Relaxed crystal structures

Li2PtGe2 (Immm), relaxed in r2SCAN:
{"group": "Immm", "cell": {"a": 4.113, "b": 5.086, "c": 8.209}, "sites": [["Li", "4i", 0, 0, 0.3062], ["Pt", "2b", 0, 0.5, 0.5], ["Ge", "4g", 0, 0.2667, 0]]}
